Relaxed surfaces of Cd4OS3 (Pmn21)

Miller indices refer to the conventional cell with roughly a = 8.1 Å, b = 7.0 Å, c = 6.6 Å. A slab's termination, or an adsorbate's site, needn't be the most stable one. Unless it was free, the lattice is the bulk crystal's, which may come from another functional.

A (120) slab (32 Cd, 8 O and 24 S atoms), relaxed in r2SCAN+rVV10:
64
Lattice="6.4446 0 0 0 17.302 0 0 0 26.387" pbc="T T F"
S 2.547 0.359 7.071
O 5.695 15.04 7.468
S 5.763 4.597 7.62
Cd 3.706 15.585 7.632
Cd 0.423 16.724 7.747
S 2.536 6.997 8.008
S 5.754 11.071 8.267
Cd 3.441 4.731 8.425
Cd 0.194 6.645 8.692
Cd 6.317 13.452 8.769
S 2.423 13.785 8.885
Cd 3.482 11.556 8.961
Cd 3.175 1.199 9.382
S 5.71 0.92 9.475
Cd 0.279 3.228 9.473
O 2.481 3.261 9.705
Cd 3.489 7.811 10.172
O 5.688 7.724 10.314
Cd 6.347 9.841 10.378
S 2.427 10.068 10.622
S 5.666 14.521 11.071
Cd 3.125 14.485 11.265
S 2.463 16.95 11.325
Cd 6.358 16.919 11.543
Cd 3.109 4 11.693
S 5.662 4.075 11.663
S 2.409 6.408 12.019
Cd 6.298 6.517 12.068
S 5.65 10.874 12.616
Cd 3.128 11.114 12.83
Cd 0.244 13.153 12.906
O 2.445 13.214 12.926
O 5.668 0.446 13.461
Cd 3.466 0.508 13.481
Cd 6.35 2.546 13.557
S 2.428 2.786 13.771
Cd 3.076 7.144 14.319
S 5.632 7.252 14.368
S 2.44 9.586 14.724
Cd 6.332 9.66 14.694
Cd 3.136 14.043 14.844
S 5.685 14.012 15.062
Cd 6.347 16.478 15.122
S 2.444 16.441 15.316
S 5.65 3.592 15.765
Cd 3.125 3.82 16.009
O 2.466 5.936 16.073
Cd 0.267 5.85 16.215
O 5.703 10.399 16.682
Cd 3.501 10.432 16.914
S 2.488 12.74 16.912
Cd 6.398 12.462 17.005
Cd 0.26 2.104 17.426
S 5.645 17.178 17.502
Cd 3.094 0.208 17.618
Cd 3.417 7.016 17.695
Cd 0.218 8.929 17.962
S 2.532 2.59 18.12
S 5.758 6.664 18.379
Cd 3.645 14.239 18.64
S 2.54 9.064 18.767
Cd 0.484 15.377 18.755
O 2.473 15.923 18.919
S 5.769 13.302 19.316

A (120) slab (32 Cd, 8 O and 24 S atoms), relaxed in r2SCAN+rVV10:
64
Lattice="6.4446 0 0 0 17.302 0 0 0 28.0263" pbc="T T F"
S 5.788 4.557 6.93
S 2.561 6.975 7.373
Cd 3.49 4.737 7.773
Cd 0.226 6.565 8.02
S 5.79 0.802 8.502
Cd 0.291 3.083 8.733
Cd 3.53 1.377 9.146
O 2.493 3.265 9.051
Cd 3.519 8.034 9.448
S 2.547 10.352 9.5
O 5.713 7.691 9.628
S 5.788 14.503 10.028
Cd 0.359 9.486 10.088
S 2.449 16.875 10.554
Cd 6.308 16.891 10.645
Cd 3.496 14.576 10.812
S 5.615 4.011 10.925
Cd 3.045 4.187 11.015
S 2.399 6.584 11.345
Cd 6.27 6.398 11.375
S 5.68 10.905 11.819
Cd 3.126 11.068 11.818
Cd 0.29 13.224 11.92
O 2.487 13.194 12.115
O 5.635 0.411 12.629
Cd 3.438 0.504 12.702
Cd 6.303 2.49 12.851
S 2.384 2.78 12.983
S 5.61 7.356 13.592
Cd 3.058 7.246 13.723
S 2.459 9.717 13.884
Cd 6.355 9.779 13.938
Cd 3.132 13.9 14.088
S 5.681 13.962 14.142
Cd 6.28 16.434 14.303
S 2.388 16.323 14.435
S 5.606 3.597 15.044
Cd 3.081 3.888 15.176
Cd 0.216 5.873 15.325
O 2.412 5.966 15.398
O 5.709 10.486 15.911
Cd 3.513 10.455 16.107
Cd 6.349 12.611 16.208
S 2.458 12.774 16.207
S 5.621 17.095 16.681
Cd 3.047 17.281 16.651
Cd 6.267 2.19 17.011
S 2.393 2.366 17.101
Cd 0.273 9.103 17.214
Cd 3.085 6.789 17.381
S 5.671 6.804 17.473
Cd 3.581 14.193 17.938
S 2.566 9.176 17.999
O 2.49 15.988 18.398
S 5.769 13.327 18.527
Cd 0.297 15.645 18.578
Cd 0.308 5 18.88
O 5.715 3.112 18.975
Cd 3.514 3.294 19.294
S 2.568 5.575 19.524
Cd 3.448 17.114 20.006
Cd 0.268 1.64 20.253
S 5.783 16.705 20.653
S 2.565 1.821 21.097

A (120) slab (48 Cd, 12 O and 36 S atoms), relaxed in r2SCAN+rVV10 with the first 32 atoms held:
96
Lattice="6.4446 0 0 0 17.302 0 0 0 32.6995" pbc="T T F"
Cd 3.545 0.489 13.532
O 5.729 0.476 13.503
Cd 6.423 2.547 13.711
S 2.491 2.747 13.682
S 5.713 7.324 14.261
Cd 3.201 7.165 14.387
S 2.511 9.596 14.584
Cd 6.443 9.673 14.763
Cd 3.221 14.006 14.78
S 5.733 14.084 14.959
Cd 6.423 16.514 15.156
S 2.491 16.356 15.282
Cd 3.201 3.83 15.832
S 5.713 3.63 15.862
Cd 0.323 5.889 16.011
O 2.507 5.901 16.041
Cd 3.545 10.507 16.688
O 5.729 10.495 16.659
S 2.491 12.766 16.838
Cd 6.423 12.566 16.867
S 5.713 0.04 17.417
Cd 3.201 17.184 17.543
S 2.511 2.312 17.74
Cd 6.443 2.39 17.92
Cd 3.221 6.723 17.936
S 5.733 6.801 18.116
Cd 6.423 9.231 18.312
S 2.491 9.072 18.438
S 5.713 13.649 19.018
Cd 3.201 13.849 18.989
Cd 0.323 15.907 19.167
O 2.507 15.92 19.197
S 2.616 0.395 7.09
O 5.773 15.072 7.425
S 5.849 4.573 7.643
Cd 3.786 15.617 7.599
Cd 0.49 16.757 7.76
S 2.627 6.987 7.984
S 5.848 11.091 8.245
Cd 3.509 4.714 8.393
Cd 0.277 6.656 8.643
Cd 6.394 13.481 8.722
S 2.503 13.803 8.833
Cd 3.561 11.575 8.885
Cd 3.241 1.196 9.418
S 5.777 0.932 9.501
Cd 0.347 3.24 9.537
O 2.557 3.269 9.701
Cd 3.572 7.79 10.161
O 5.777 7.735 10.269
Cd 6.414 9.859 10.368
S 2.509 10.063 10.525
S 5.744 14.556 11.021
Cd 3.205 14.501 11.214
S 2.53 16.95 11.36
Cd 6.423 16.95 11.581
Cd 3.223 4.032 11.661
S 5.768 4.062 11.747
Cd 6.422 6.515 11.995
S 2.525 6.426 12.051
S 5.753 10.869 12.626
Cd 3.234 11.127 12.699
Cd 0.318 13.162 12.832
O 2.52 13.207 12.856
O 5.742 3.189 19.843
Cd 3.541 3.234 19.868
Cd 0.011 5.269 20
S 2.531 5.527 20.074
S 5.748 9.971 20.648
Cd 3.2 9.881 20.704
S 2.546 12.334 20.953
Cd 0.001 12.364 21.039
Cd 3.201 16.748 21.119
S 5.752 16.748 21.339
Cd 6.427 1.895 21.486
S 2.521 1.84 21.679
S 5.731 6.333 22.175
Cd 3.192 6.537 22.331
O 2.554 8.661 22.431
Cd 0.35 8.606 22.538
O 5.779 13.127 22.999
Cd 3.569 13.156 23.163
S 2.555 15.464 23.199
Cd 0.019 15.2 23.282
Cd 0.338 4.821 23.814
S 5.725 2.593 23.867
Cd 3.172 2.915 23.978
Cd 3.499 9.74 24.057
Cd 0.287 11.682 24.307
S 2.626 5.305 24.454
S 5.849 9.409 24.716
Cd 3.712 16.941 24.94
Cd 0.563 0.779 25.101
S 2.627 11.823 25.056
O 2.551 1.324 25.275
S 5.838 16.001 25.609
